Relaxed point defects in LaBiCl6 (P-6)

Each is one defect in a periodic cell, named by the atoms that it adds and removes. Nearby atoms may have rearranged, and its site needn't be the most stable one. Unless it was free, the lattice is the bulk crystal's, which may come from another functional.

Ca in place of one La atom (Bi6CaCl36La5, charge +1), loosely relaxed in r2SCAN+rVV10:
48
Lattice="3.7273 -6.4559 8.5168 -7.4546 0 8.5168 -3.7273 -6.4559 -8.5168" pbc="T T T"
Cl -6.204 -5.858 -4.478
Cl -1.934 -4.273 -4.265
Cl -2.952 -9.038 -4.242
Cl -1.321 -6.808 -2.429
Cl -5.387 -8.36 -2.115
Cl -4.513 -3.926 -2.073
Ca -0.475 -8.063 -0.308
Cl -1.896 -4.508 -0.073
La -3.679 -2.138 0.025
Cl -3.051 -8.919 0.122
Cl -6.11 -5.998 0.073
Cl -0.116 -10.134 1.781
Cl -4.415 -4.061 2.121
Cl -1.712 -2.003 2.112
Cl -5.559 -8.482 2.198
Cl -8.665 -7.002 2.201
Cl -1.245 -6.947 2.159
Bi -7.124 -4.661 2.16
Bi 0.006 -4.456 2.198
Bi -4.033 -10.963 2.253
Cl -2.886 -9.036 4.097
Cl 1.267 -5.981 4.137
Cl -6.162 -5.958 4.245
Cl -6.644 -2.524 4.179
La -7.496 -8.665 4.307
Cl -1.868 -4.547 4.336
La -3.639 -2.187 4.255
Cl -5.77 -11.091 4.384
La -0.093 -8.483 4.453
Cl -4.731 -0.599 6.3
Cl -5.476 -8.424 6.428
Bi -7.46 -4.076 6.407
Cl -4.519 -3.99 6.363
Bi -3.856 -10.624 6.512
Cl -8.314 -10.324 6.542
Cl 2.043 -8.235 6.453
Cl -1.159 -6.965 6.519
Bi 0.056 -4.074 6.553
Cl -5.518 -11.283 8.353
Cl -6.308 -5.861 8.514
Cl -2.005 -4.545 8.493
Cl -6.654 -2.455 8.486
La -3.754 -2.189 8.51
Cl -3.009 -9.024 8.625
Cl 1.225 -5.765 8.771
Cl -6.023 -8.853 10.224
Cl -4.551 -3.987 10.639
Cl -1.298 -7.056 10.652

Ca in place of one La atom (Bi6CaCl36La5, atomic moments summing to 0.8 μB), loosely relaxed in r2SCAN+rVV10:
48
Lattice="3.7273 -6.4559 8.5168 -7.4546 0 8.5168 -3.7273 -6.4559 -8.5168" pbc="T T T"
Cl -6.3 -5.889 -4.38
Cl -2.006 -4.543 -4.339
Cl -2.968 -8.95 -4.243
Cl -4.539 -3.995 -2.188
Cl -5.43 -8.378 -2.11
Cl -1.169 -6.989 -2.099
Cl -6.281 -5.876 -0.017
Cl -1.941 -4.54 -0.02
Cl -2.912 -9.006 0.084
Cl -0.675 -10.324 1.995
Cl -5.514 -8.4 2.118
Cl -8.661 -6.989 2.104
Cl -1.101 -6.963 2.066
Cl -4.529 -3.964 2.086
Cl -1.749 -1.931 2.074
Bi -3.991 -10.865 2.29
Bi -0.009 -4.372 2.312
Bi -7.504 -4.267 2.316
Cl -2.921 -9.022 4.109
Cl -5.769 -11.038 4.235
La 0.014 -8.56 4.217
Cl -6.309 -5.876 4.241
Cl 1.212 -5.856 4.245
Cl -1.927 -4.522 4.226
La -3.702 -2.167 4.217
La -7.492 -8.587 4.273
Cl -6.667 -2.531 4.263
Cl -5.42 -8.414 6.296
Cl 1.974 -8.406 6.342
Cl -1.177 -7.006 6.345
Cl -4.484 -3.982 6.342
Cl -4.882 -0.546 6.342
Cl -8.268 -10.405 6.432
Bi -3.724 -10.736 6.607
Bi -7.411 -4.382 6.627
Bi 0.13 -4.227 6.588
Ca -7.34 -8.529 8.45
Cl -5.638 -10.948 8.492
Cl -2.948 -8.952 8.463
La 0.009 -8.617 8.452
Cl -6.21 -5.87 8.487
Cl 1.155 -5.881 8.543
Cl -1.974 -4.537 8.49
Cl -6.682 -2.504 8.46
La -3.761 -2.15 8.485
Cl -5.405 -8.376 10.635
Cl -1.264 -7.037 10.603
Cl -4.553 -3.944 10.634
